Relaxed crystal structures

Li4CoFeS4 (P3m1), relaxed in r2SCAN:
{"group": "P3m1", "cell": {"a": 3.861, "c": 12.458}, "sites": [["Li", "1a", 0, 0, 0], ["Li", "1a", 0, 0, 0.5019], ["S", "1b", "1/3", "2/3", 0.1031], ["S", "1b", "1/3", "2/3", 0.6038], ["S", "1c", "2/3", "1/3", 0.3518], ["S", "1c", "2/3", "1/3", 0.8493], ["Fe", "1b", "1/3", "2/3", 0.2921], ["Co", "1b", "1/3", "2/3", 0.79], ["Li", "1c", "2/3", "1/3", 0.1525], ["Li", "1c", "2/3", "1/3", 0.6531]]}

Li4CoFeS4 (P-42m), relaxed in r2SCAN:
{"group": "P-42m", "cell": {"a": 5.514, "c": 5.461}, "sites": [["Fe", "1a", 0, 0, 0], ["Co", "1d", 0.5, 0.5, 0], ["Li", "1b", 0.5, 0.5, 0.5], ["Li", "1c", 0, 0, 0.5], ["Li", "2f", 0.5, 0, 0.5], ["S", "4n", 0.2519, 0.2519, 0.2376]]}

Li2ZnS2 (P-4m2), no spin, relaxed in r2SCAN:
{"group": "P-4m2", "cell": {"a": 3.874, "c": 5.637}, "sites": [["Li", "1a", 0, 0, 0], ["Li", "1b", 0.5, 0.5, 0], ["Zn", "1c", 0.5, 0.5, 0.5], ["S", "2g", 0, 0.5, 0.2545]]}

Li2ZnS2 (P3m1), no spin, relaxed in r2SCAN:
{"group": "P3m1", "cell": {"a": 3.881, "c": 6.332}, "sites": [["Li", "1a", 0, 0, 0.2937], ["Li", "1c", "2/3", "1/3", 0], ["Zn", "1b", "1/3", "2/3", 0.7289], ["S", "1b", "1/3", "2/3", 0.1011], ["S", "1c", "2/3", "1/3", 0.6033]]}

Li4CoFeS4 (Pm), relaxed in r2SCAN:
{"group": "Pm", "cell": {"a": 6.836, "b": 3.915, "c": 6.72, "beta": 104.02}, "sites": [["Li", "1a", 0, 0, 0], ["Li", "1b", 0.68, 0.5, -0.1792], ["S", "1a", 0.3619, 0, 0.1665], ["S", "1b", 0.8919, 0.5, 0.1621], ["S", "1a", 0.7833, 0, 0.6397], ["S", "1b", 0.3181, 0.5, 0.6332], ["Fe", "1a", 0.4352, 0, 0.5223], ["Co", "1b", 0.2531, 0.5, 0.2731], ["Li", "1b", 0.952, 0.5, 0.5321], ["Li", "1a", 0.727, 0, 0.2555]]}

Li4CoFeS4 (I222), relaxed in r2SCAN:
{"group": "I222", "cell": {"a": 6.028, "b": 10.157, "c": 5.305}, "sites": [["Fe", "2a", 0, 0, 0], ["Co", "2c", 0, 0, 0.5], ["S", "8k", 0.2357, 0.1201, 0.252], ["Li", "8k", 0.1436, 0.3591, 0.2465]]}

Li4CoFeS4 (Pc), relaxed in r2SCAN:
{"group": "Pc", "cell": {"a": 13.655, "b": 3.885, "c": 6.578, "beta": 100.45}, "sites": [["Li", "2a", 0, 0.2484, 0], ["Li", "2a", 0.1265, 0.2498, 0.3768], ["Li", "2a", 0.2454, 0.2501, 0.7586], ["Li", "2a", 0.3733, 0.2491, 0.1355], ["Co", "2a", 0.6226, 0.2575, 0.8811], ["Fe", "2a", 0.7433, 0.2647, 0.24], ["S", "2a", 0.0599, 0.251, 0.687], ["S", "2a", 0.3113, 0.2505, 0.4479], ["S", "2a", 0.5725, 0.2442, 0.2027], ["S", "2a", 0.7973, 0.2304, 0.9204]]}

Li4CoFeS4 (I-4), relaxed in r2SCAN:
{"group": "I-4", "cell": {"a": 6.028, "c": 9.214}, "sites": [["Fe", "2a", 0, 0, 0], ["Co", "2c", 0, 0.5, 0.25], ["S", "8g", 0.2194, 0.2612, 0.1223], ["Li", "8g", 0.6172, 0.2715, 0.1289]]}

Li4CoFeS4 (P1), relaxed in r2SCAN:
{"group": "P1", "cell": {"a": 6.016, "b": 6.044, "c": 6.325, "alpha": 60.71, "beta": 60.59, "gamma": 90.28}, "sites": [["Fe", "1a", 0, 0, 0], ["Co", "1a", 0.7719, 0.2286, 0.4991], ["S", "1a", 0.1165, 0.1132, 0.244], ["S", "1a", 0.6723, 0.5992, 0.2459], ["S", "1a", 0.3812, 0.8944, 0.7474], ["S", "1a", 0.8769, 0.3436, 0.7441], ["Li", "1a", 0.5042, 0.2193, 0.2449], ["Li", "1a", 0.2849, 0.7001, 0.2384], ["Li", "1a", 0.4865, 0.5126, 0.7379], ["Li", "1a", 0.9927, 0.735, 0.7365]]}

Li4CoFeS4 (Cm), relaxed in r2SCAN:
{"group": "Im", "cell": {"a": 6.72, "b": 3.835, "c": 12.48, "beta": 89.59}, "sites": [["Li", "2a", 0, 0, 0], ["Li", "2a", -0.0052, 0, 0.501], ["S", "2a", 0.3289, 0, 0.1045], ["S", "2a", 0.3297, 0, 0.6002], ["S", "2a", 0.6591, 0, 0.3464], ["S", "2a", 0.6491, 0, 0.8517], ["Fe", "2a", 0.3222, 0, 0.2926], ["Co", "2a", 0.3236, 0, 0.7871], ["Li", "2a", 0.6631, 0, 0.15], ["Li", "2a", 0.6577, 0, 0.6536]]}

Li3CoFeS4 (P1), relaxed in r2SCAN:
{"group": "P1", "cell": {"a": 5.841, "b": 5.81, "c": 6.427, "alpha": 64.74, "beta": 60.55, "gamma": 90.67}, "sites": [["Fe", "1a", 0, 0, 0], ["Co", "1a", 0.7645, 0.2457, 0.5071], ["S", "1a", 0.1115, 0.1428, 0.2263], ["S", "1a", 0.6595, 0.6168, 0.294], ["S", "1a", 0.374, 0.9358, 0.7049], ["S", "1a", 0.8561, 0.3232, 0.779], ["Li", "1a", 0.5004, 0.2792, 0.2367], ["Li", "1a", 0.2147, 0.7413, 0.48], ["Li", "1a", 0.4828, 0.5266, 0.771]]}

Mg3CoFeS5 (P1), relaxed in r2SCAN:
{"group": "P1", "cell": {"a": 6.769, "b": 6.795, "c": 5.523, "alpha": 66.01, "beta": 65.94, "gamma": 80.97}, "sites": [["Fe", "1a", 0, 0, 0], ["Co", "1a", 0.8077, 0.397, 0.3965], ["Mg", "1a", 0.6141, 0.8011, 0.7914], ["Mg", "1a", 0.4038, 0.1988, 0.2005], ["Mg", "1a", 0.2017, 0.5949, 0.6009], ["S", "1a", 0.0877, 0.2905, 0.0638], ["S", "1a", 0.9069, 0.6937, 0.4246], ["S", "1a", 0.7179, 0.1127, 0.8329], ["S", "1a", 0.5181, 0.4971, 0.2532], ["S", "1a", 0.2971, 0.8978, 0.6636]]}

Li3CoFeS4 (Cm), relaxed in r2SCAN:
{"group": "Im", "cell": {"a": 6.653, "b": 3.83, "c": 13.603, "beta": 109.02}, "sites": [["Li", "2a", 0, 0, 0], ["Li", "2a", -0.0274, 0, 0.4958], ["S", "2a", 0.3725, 0, 0.0763], ["S", "2a", 0.3679, 0, 0.5685], ["S", "2a", 0.8563, 0, 0.3034], ["S", "2a", 0.8596, 0, 0.8063], ["Fe", "2a", 0.4797, 0, 0.2475], ["Co", "2a", 0.4892, 0, 0.7451], ["Li", "2a", 0.7363, 0, 0.1167]]}

Li3ZnGaS4 (Cm), no spin, relaxed in r2SCAN:
{"group": "Im", "cell": {"a": 6.706, "b": 3.835, "c": 13.744, "beta": 109.05}, "sites": [["Li", "2a", 0, 0, 0], ["Li", "2a", -0.0297, 0, 0.4947], ["S", "2a", 0.368, 0, 0.0691], ["S", "2a", 0.3607, 0, 0.5618], ["S", "2a", 0.8466, 0, 0.3029], ["S", "2a", 0.8622, 0, 0.808], ["Ga", "2a", 0.4747, 0, 0.239], ["Zn", "2a", 0.484, 0, 0.7386], ["Li", "2a", 0.7303, 0, 0.1101]]}

Li3ZnGaS4 (P1), no spin, relaxed in r2SCAN:
{"group": "P1", "cell": {"a": 5.948, "b": 5.872, "c": 6.452, "alpha": 64.27, "beta": 60.46, "gamma": 90.84}, "sites": [["Ga", "1a", 0, 0, 0], ["Zn", "1a", 0.7722, 0.2442, 0.5093], ["S", "1a", 0.1207, 0.1396, 0.2232], ["S", "1a", 0.6499, 0.6241, 0.2966], ["S", "1a", 0.3676, 0.9349, 0.702], ["S", "1a", 0.8647, 0.3359, 0.7803], ["Li", "1a", 0.5066, 0.2876, 0.2312], ["Li", "1a", 0.2219, 0.7483, 0.4815], ["Li", "1a", 0.48, 0.5306, 0.7719]]}

Li4CoFeS4 (Cm), relaxed in r2SCAN:
{"group": "Im", "cell": {"a": 6.732, "b": 3.859, "c": 13.991, "beta": 109.26}, "sites": [["Li", "2a", -0.01, 0, 0.995], ["Li", "2a", -0.0121, 0, 0.4928], ["S", "2a", 0.3799, 0, 0.0776], ["S", "2a", 0.3785, 0, 0.5758], ["S", "2a", 0.8698, 0, 0.3078], ["S", "2a", 0.864, 0, 0.8121], ["Fe", "2a", 0.4995, 0, 0.2595], ["Co", "2a", 0.4977, 0, 0.7552], ["Li", "2a", 0.7474, 0, 0.1261], ["Li", "2a", 0.7459, 0, 0.6285]]}

LiMg2CoFeS5 (P1), relaxed in r2SCAN:
{"group": "P1", "cell": {"a": 6.791, "b": 6.643, "c": 5.498, "alpha": 65.45, "beta": 66.18, "gamma": 79.27}, "sites": [["Fe", "1a", 0, 0, 0], ["Co", "1a", 0.8072, 0.3918, 0.3977], ["Mg", "1a", 0.6062, 0.7965, 0.8077], ["Li", "1a", 0.4063, 0.1966, 0.2072], ["Mg", "1a", 0.2042, 0.5895, 0.6056], ["S", "1a", 0.0851, 0.2782, 0.0726], ["S", "1a", 0.9032, 0.6948, 0.4249], ["S", "1a", 0.725, 0.1105, 0.8366], ["S", "1a", 0.5181, 0.4891, 0.2643], ["S", "1a", 0.2886, 0.8985, 0.6756]]}

Li2CoFeAlS5 (P1), relaxed in r2SCAN:
{"group": "P1", "cell": {"a": 6.625, "b": 6.528, "c": 5.41, "alpha": 65.73, "beta": 65.82, "gamma": 79.81}, "sites": [["Fe", "1a", 0, 0, 0], ["Co", "1a", 0.7976, 0.3985, 0.382], ["Al", "1a", 0.6034, 0.797, 0.7986], ["Li", "1a", 0.4, 0.198, 0.1957], ["Li", "1a", 0.2027, 0.5988, 0.5939], ["S", "1a", 0.08, 0.2857, 0.059], ["S", "1a", 0.8848, 0.6985, 0.4397], ["S", "1a", 0.7179, 0.0974, 0.8214], ["S", "1a", 0.5136, 0.5096, 0.2272], ["S", "1a", 0.3045, 0.8982, 0.6743]]}

LiMg2CoFeS5 (P3m1), relaxed in r2SCAN:
{"group": "P3m1", "cell": {"a": 3.715, "c": 15.182}, "sites": [["S", "1a", 0, 0, 0], ["Mg", "1b", "1/3", "2/3", 0.0937], ["Mg", "1c", "2/3", "1/3", 0.8942], ["S", "1c", "2/3", "1/3", 0.1898], ["S", "1b", "1/3", "2/3", 0.8086], ["Fe", "1c", "2/3", "1/3", 0.3316], ["Co", "1b", "1/3", "2/3", 0.6649], ["S", "1b", "1/3", "2/3", 0.3913], ["S", "1c", "2/3", "1/3", 0.6075], ["Li", "1a", 0, 0, 0.5164]]}

LiMg2CoFeS5 (P1), relaxed in r2SCAN:
{"group": "P1", "cell": {"a": 10.397, "b": 6.67, "c": 6.319, "alpha": 89.98, "beta": 89.95, "gamma": 70.88}, "sites": [["Fe", "1a", 0, 0, 0], ["Co", "1a", 0.199, 0.4066, 0.0059], ["Mg", "1a", 0.3922, 0.8144, -0.001], ["Li", "1a", 0.6002, 0.2135, -0.0036], ["Mg", "1a", 0.803, 0.613, -0.0045], ["Mg", "1a", 0.001, 0.3366, 0.4948], ["Li", "1a", 0.1974, 0.7349, 0.4965], ["Mg", "1a", 0.4036, 0.1482, 0.5059], ["Fe", "1a", 0.6025, 0.5452, 0.5035], ["Co", "1a", 0.7992, 0.9533, 0.501], ["S", "1a", -0.0131, 0.0001, 0.3584], ["S", "1a", 0.1989, 0.4018, 0.365], ["S", "1a", 0.4104, 0.7926, 0.3878], ["S", "1a", 0.6142, 0.2186, 0.3884], ["S", "1a", 0.7907, 0.6289, 0.3889], ["S", "1a", 0.0102, 0.3235, 0.8883], ["S", "1a", 0.1858, 0.7366, 0.8875], ["S", "1a", 0.3931, 0.1603, 0.8891], ["S", "1a", 0.601, 0.5517, 0.8628], ["S", "1a", 0.8118, 0.9514, 0.8599]]}

LiMg2CoFeS5 (C2), relaxed in r2SCAN:
{"group": "C2", "cell": {"a": 5.557, "b": 26.848, "c": 5.52, "beta": 89.99}, "sites": [["Fe", "2a", 0, 0, 0], ["Li", "2b", 0, 0.5016, 0.5], ["Co", "2b", 0, 0.0979, 0.5], ["Mg", "2a", 0, 0.5992, 0], ["Fe", "2b", 0, 0.6964, 0.5], ["Li", "2a", 0, 0.1951, 0], ["Co", "2a", 0, 0.795, 0], ["Mg", "2b", 0, 0.292, 0.5], ["Mg", "2a", 0, 0.3984, 0], ["Mg", "2b", 0, 0.898, 0.5], ["S", "4c", 0.2224, 0.0494, 0.2473], ["S", "4c", 0.2482, 0.1475, 0.7194], ["S", "4c", 0.2778, 0.2439, 0.2439], ["S", "4c", 0.2546, 0.3438, 0.7584], ["S", "4c", 0.2575, 0.4523, 0.2407]]}
